Relaxed crystal structures

Ti(HPO4)2·H2O (P21/c), relaxed in r2SCAN+rVV10:
{"group": "P2_1/c", "cell": {"a": 8.559, "b": 4.951, "c": 15.854, "beta": 110.56}, "sites": [["Ti", "4e", 0.2414, 0.2541, 0.489], ["H", "4e", 0.1564, 0.0685, 0.737], ["H", "4e", 0.1986, 0.6028, 0.7528], ["H", "4e", 0.3082, 0.7174, 0.3311], ["H", "4e", 0.4218, 0.7378, 0.2283], ["P", "4e", 0.0012, 0.754, 0.3891], ["P", "4e", 0.4698, 0.7411, 0.102], ["O", "4e", 0.0548, 0.0392, 0.9088], ["O", "4e", 0.0944, 0.2403, 0.7155], ["O", "4e", 0.1184, 0.1547, 0.5646], ["O", "4e", 0.1524, 0.5583, 0.9128], ["O", "4e", 0.2615, 0.7285, 0.2658], ["O", "4e", 0.3197, 0.5742, 0.5598], ["O", "4e", 0.375, 0.1554, 0.9144], ["O", "4e", 0.4294, 0.0484, 0.5675], ["O", "4e", 0.4826, 0.2535, 0.7938]]}

Ba2TiO4 (P21/c), relaxed in r2SCAN+rVV10:
{"group": "P2_1/n", "cell": {"a": 6.1, "b": 7.652, "c": 10.499, "beta": 93.51}, "sites": [["Ba", "4e", 0.267, 0.3423, 0.5756], ["Ba", "4e", 0.2745, 1.0004, 0.3013], ["Ti", "4e", 0.2399, 0.7797, 0.5825], ["O", "4e", 0.2851, 0.0103, 0.5675], ["O", "4e", 0.0203, 0.7358, 0.6871], ["O", "4e", 0.4967, 0.675, 0.6377], ["O", "4e", 0.172, 0.6815, 0.4265]]}

K2Ti(OH)6 (R-3), relaxed in r2SCAN+rVV10:
{"group": "R-3", "cell": {"a": 6.348, "c": 12.384}, "sites": [["Ti", "3a", 0, 0, 0], ["K", "6c", 0, 0, 0.2866], ["O", "18f", 0.1994, 0.9117, 0.0911], ["H", "18f", 0.1015, 0.7722, 0.1382]]}

KLi3TiO4 (P-1), relaxed in r2SCAN+rVV10:
{"group": "P-1", "cell": {"a": 5.864, "b": 7.475, "c": 9.96, "alpha": 83.18, "beta": 76.48, "gamma": 79.5}, "sites": [["K", "2i", 0.006, 0.1194, 0.1133], ["K", "2i", -0.0358, 0.3617, 0.3728], ["Ti", "2i", 0.5496, 0.7043, 0.8684], ["Ti", "2i", 0.8319, 0.7997, 0.3514], ["Li", "2i", 0.5383, 0.9308, 0.1253], ["Li", "2i", 0.5351, 0.1895, 0.3819], ["Li", "2i", 0.5621, 0.4512, 0.6223], ["Li", "2i", 0.81, 0.0515, 0.602], ["Li", "2i", 0.8114, 0.3162, 0.853], ["Li", "2i", 0.8262, 0.5555, 0.1032], ["O", "2i", 0.3734, 0.8342, 0.0114], ["O", "2i", 0.3795, 0.6018, 0.7763], ["O", "2i", 0.3543, 0.112, 0.2584], ["O", "2i", 0.3635, 0.34, 0.5288], ["O", "2i", 0.8152, 0.0258, 0.4076], ["O", "2i", 0.824, 0.7936, 0.1702], ["O", "2i", 0.8579, 0.295, 0.6516], ["O", "2i", 0.8132, 0.555, 0.9084]]}

RbAlTiO4 (Pna21), relaxed in r2SCAN+rVV10:
{"group": "Pna2_1", "cell": {"a": 8.697, "b": 9.538, "c": 5.596}, "sites": [["Rb", "4a", 0.0012, 0.2781, 0.75], ["Al", "4a", 0.2027, 0.0813, 0.2297], ["Ti", "4a", 0.2979, 0.4214, 0.2296], ["O", "4a", 0.0023, 0.0677, 0.2409], ["O", "4a", 0.2469, 0.2486, 0.1223], ["O", "4a", 0.2747, 0.051, 0.5181], ["O", "4a", 0.2764, 0.957, 0.0271]]}

Rb3Al3TiO8 (Pnma), relaxed in r2SCAN+rVV10:
{"group": "Pnma", "cell": {"a": 15.712, "b": 11.377, "c": 5.568}, "sites": [["Rb", "4c", 0.2091, 0.25, 0.2234], ["Rb", "8d", 0.0761, 0.521, 0.2388], ["Al", "4c", 0.0676, 0.25, 0.7479], ["Al", "8d", 0.1892, 0.0076, 0.7395], ["Ti", "4c", 0.4412, 0.25, 0.2572], ["O", "4c", 0.0335, 0.25, 0.4424], ["O", "4c", 0.4748, 0.25, 0.5684], ["O", "8d", 0.12, 0.6181, 0.7084], ["O", "8d", 0.1214, 0.122, 0.8158], ["O", "8d", 0.2394, 0.0262, 0.4659]]}

RbAlTiO4 (I-4), relaxed in r2SCAN+rVV10:
{"group": "I-4", "cell": {"a": 5.629, "c": 8.02}, "sites": [["Ti", "2a", 0, 0, 0], ["Al", "2c", 0, 0.5, 0.25], ["Rb", "2b", 0, 0, 0.5], ["O", "8g", 0.0731, 0.2538, 0.128]]}

NaLi3TiO4 (I41/a), relaxed in r2SCAN+rVV10:
{"group": "I4_1/a", "origin": 2, "cell": {"a": 11.075, "c": 12.767}, "sites": [["Na", "16f", 0.7555, 0.0136, 0.8301], ["Ti", "16f", 0.0255, 0.0792, 0.809], ["Li", "16f", 0.0241, 0.0929, 0.0565], ["Li", "16f", 0.02, 0.0963, 0.3172], ["Li", "16f", 0.0258, 0.0827, 0.5646], ["O", "16f", 0.9364, 0.0879, 0.9277], ["O", "16f", 0.9292, 0.0796, 0.6932], ["O", "16f", 0.9227, 0.0755, 0.1873], ["O", "16f", 0.9233, 0.0896, 0.4427]]}

KLi3TiO4 (I41/a), relaxed in r2SCAN+rVV10:
{"group": "I4_1/a", "origin": 2, "cell": {"a": 11.287, "c": 13.09}, "sites": [["K", "16f", 0.7534, 0.0037, 0.8141], ["Ti", "16f", 0.0241, 0.0825, 0.8115], ["Li", "16f", 0.0264, 0.0953, 0.0576], ["Li", "16f", 0.0207, 0.0942, 0.316], ["Li", "16f", 0.0232, 0.0871, 0.5648], ["O", "16f", 0.9394, 0.0906, 0.9296], ["O", "16f", 0.9363, 0.0858, 0.6949], ["O", "16f", 0.9306, 0.0729, 0.1867], ["O", "16f", 0.9269, 0.0942, 0.4402]]}

RbAlTiO4 (P63), relaxed in r2SCAN+rVV10:
{"group": "P6_3", "cell": {"a": 5.415, "c": 9.249}, "sites": [["Rb", "2a", 0, 0, 0.25], ["Al", "2b", "1/3", "2/3", 0.0638], ["Ti", "2b", "1/3", "2/3", 0.4477], ["O", "6c", 0.6194, 0.9938, 0.0069], ["O", "2b", "1/3", "2/3", 0.2531]]}

RbAlTiO4 (P21/m), relaxed in r2SCAN+rVV10:
{"group": "P2_1/m", "cell": {"a": 8.361, "b": 3.779, "c": 5.787, "beta": 99.98}, "sites": [["Rb", "2e", 0.4343, 0.75, 0.735], ["Ti", "2e", 0.1302, 0.25, 0.1596], ["Al", "2e", 0.1008, 0.25, 0.6479], ["O", "2e", 0.2586, 0.25, 0.4454], ["O", "2e", 0.2546, 0.25, 0.9315], ["O", "2e", 0.0613, 0.75, 0.1478], ["O", "2e", 0.062, 0.75, 0.6351]]}

RbAlTiO4 (P-1), relaxed in r2SCAN+rVV10:
{"group": "P-1", "cell": {"a": 8.363, "b": 7.554, "c": 5.781, "alpha": 90.03, "beta": 99.98, "gamma": 90.01}, "sites": [["Rb", "2i", 0.4476, 0.3704, 0.7383], ["Rb", "2i", 0.4413, 0.88, 0.7323], ["Ti", "2i", 0.1292, 0.1252, 0.1561], ["Ti", "2i", 0.122, 0.6245, 0.6568], ["Al", "2i", 0.102, 0.125, 0.6516], ["Al", "2i", 0.1097, 0.6252, 0.1514], ["O", "2i", 0.2561, 0.1281, 0.4463], ["O", "2i", 0.2577, 0.1218, 0.9325], ["O", "2i", 0.257, 0.6289, 0.9415], ["O", "2i", 0.2556, 0.6218, 0.4368], ["O", "2i", 0.0617, 0.3769, 0.1334], ["O", "2i", 0.0612, 0.8733, 0.1468], ["O", "2i", 0.0624, 0.3727, 0.6481], ["O", "2i", 0.0621, 0.8772, 0.6336]]}
